Relaxed structures from a DFT study of these cases:
- a full inhibitor layer of ethanethiol (bound by EtSH → C2H5S* + ½ H2) on bare Ru(0001)
- an inhibitor layer of ethanethiol (bound by EtSH → C2H5S* + ½ H2) on bare Ru(0001)

They can include metastable forms and reference structures, such as a clean host or a free molecule. Learned potentials proposed many of the starting structures, and made any amorphous part.

A slab (C18H45Ru100S9), relaxed in r2SCAN+rVV10 with the first 50 atoms held:
172
Lattice="13.485 0 0 -6.7425 11.6784 0 0 0 25" pbc="T T F"
Ru 0 1.557 6
Ru 2.697 1.557 6
Ru 5.394 1.557 6
Ru 8.091 1.557 6
Ru 10.788 1.557 6
Ru -1.349 3.893 6
Ru 1.348 3.893 6
Ru 4.045 3.893 6
Ru 6.742 3.893 6
Ru 9.439 3.893 6
Ru -2.697 6.229 6
Ru 0 6.229 6
Ru 2.697 6.229 6
Ru 5.394 6.229 6
Ru 8.091 6.229 6
Ru -4.046 8.564 6
Ru -1.349 8.564 6
Ru 1.348 8.564 6
Ru 4.045 8.564 6
Ru 6.742 8.564 6
Ru -5.394 10.9 6
Ru -2.697 10.9 6
Ru 0 10.9 6
Ru 2.697 10.9 6
Ru 5.394 10.9 6
Ru 1.348 0.779 8.126
Ru 4.045 0.779 8.126
Ru 6.742 0.779 8.126
Ru 9.439 0.779 8.126
Ru 12.136 0.779 8.126
Ru 0 3.114 8.126
Ru 2.697 3.114 8.126
Ru 5.394 3.114 8.126
Ru 8.091 3.114 8.126
Ru 10.788 3.114 8.126
Ru -1.349 5.45 8.126
Ru 1.348 5.45 8.126
Ru 4.045 5.45 8.126
Ru 6.742 5.45 8.126
Ru 9.439 5.45 8.126
Ru -2.697 7.786 8.126
Ru 0 7.786 8.126
Ru 2.697 7.786 8.126
Ru 5.394 7.786 8.126
Ru 8.091 7.786 8.126
Ru -4.046 10.121 8.126
Ru -1.349 10.121 8.126
Ru 1.348 10.121 8.126
Ru 4.045 10.121 8.126
Ru 6.742 10.121 8.126
Ru -0.011 1.556 10.236
Ru 2.692 1.555 10.248
Ru 8.09 1.561 10.243
Ru 10.783 1.555 10.248
Ru 1.349 3.888 10.241
Ru 4.05 3.888 10.231
Ru -2.699 6.225 10.249
Ru -0.003 6.228 10.231
Ru 2.706 6.224 10.237
Ru 5.392 6.229 10.243
Ru -4.041 8.559 10.243
Ru -1.356 8.571 10.245
Ru 1.351 8.561 10.247
Ru 4.045 8.567 10.237
Ru 6.739 8.56 10.237
Ru -0.007 10.906 10.237
Ru 2.698 10.897 10.24
Ru 5.382 10.903 10.249
Ru 5.389 1.569 10.265
Ru -1.359 3.902 10.251
Ru 6.739 3.889 10.263
Ru 9.436 3.898 10.254
Ru 8.098 6.22 10.261
Ru -5.394 10.897 10.254
Ru -2.699 10.897 10.251
Ru 1.333 0.778 12.309
Ru 4.001 0.754 12.329
Ru 6.738 0.811 12.314
Ru 9.445 0.814 12.322
Ru 12.119 0.766 12.309
Ru -0.012 3.113 12.31
Ru 2.7 3.121 12.305
Ru 8.072 3.127 12.297
Ru 10.738 3.123 12.326
Ru -1.325 5.438 12.328
Ru 1.371 5.445 12.287
Ru 6.765 5.438 12.285
Ru 4.052 5.47 12.315
Ru -2.715 7.78 12.322
Ru 0.008 7.791 12.301
Ru 2.729 7.811 12.317
Ru 5.408 7.768 12.306
Ru 8.102 7.779 12.305
Ru -4.026 10.142 12.325
Ru -1.34 10.108 12.32
Ru 1.352 10.127 12.297
Ru 4.012 10.132 12.33
Ru 6.732 10.121 12.309
Ru 5.412 3.111 12.351
Ru 9.437 5.477 12.369
S -0.103 1.572 14.035
S 3.992 3.926 14.021
S 0.112 6.243 13.991
S 6.756 8.539 14.029
S -0.007 10.958 14.016
S 9.841 2.071 14.261
S -3.117 6.537 14.286
S 3.513 8.857 14.26
S -3.281 11.177 14.291
H 7.778 3.469 14.54
C 8.411 2.831 15.18
H 1.374 9.031 15.3
H -5.463 11.324 15.265
H 4.911 6.634 15.384
H -4.324 8.316 15.353
H 4.704 11.534 15.402
H 2.196 1.141 15.495
H 7.791 1.993 15.504
H 2.324 10.512 15.514
C 2.244 0.053 15.559
H 6.55 6.042 15.604
H 8.404 6.736 15.637
C -4.14 7.278 15.633
C 2.352 9.423 15.569
H 5.628 0.262 15.841
C -0.68 1.479 15.8
C 3.669 3.931 15.848
C 0.086 6.17 15.826
C 6.312 8.196 15.796
H -1.696 9.466 15.848
C -0.368 11.147 15.827
H 12.061 2.272 15.867
H 0.421 4.048 15.87
H 9.611 4.439 15.932
H -1.276 4.52 15.914
H 2.678 3.489 15.964
C 5.823 6.775 15.966
H 5.519 8.911 16.009
C 12.204 0.133 16.138
H 3.626 4.981 16.142
H 1.081 6.485 16.148
H -0.651 6.913 16.132
H 4.77 2.126 16.227
H 6.217 11.026 16.158
C 8.972 3.646 16.327
C -0.28 4.777 16.279
H 0.553 11.51 16.288
H 0.179 1.729 16.426
H 5.724 3.597 16.414
H 7.191 8.434 16.396
C -0.894 9.879 16.462
C 4.739 3.157 16.583
H -0.117 9.126 16.576
H 8.169 4.107 16.911
H 2.954 7.854 16.941
C 2.809 8.938 16.931
C -4.094 11.262 16.943
H 9.572 3.023 16.996
H 5.619 6.569 17.023
C -3.435 7.166 16.972
H -2.519 7.757 16.992
H -3.994 10.174 16.98
H 11.736 0.183 17.127
H -3.174 6.132 17.206
H 3.752 9.402 17.226
H 3.601 0.017 17.255
H -0.271 4.707 17.371
H -1.296 10.1 17.455
H 4.539 3.149 17.659
H 2.065 9.187 17.694
H -4.852 11.557 17.675
H -4.086 7.536 17.772
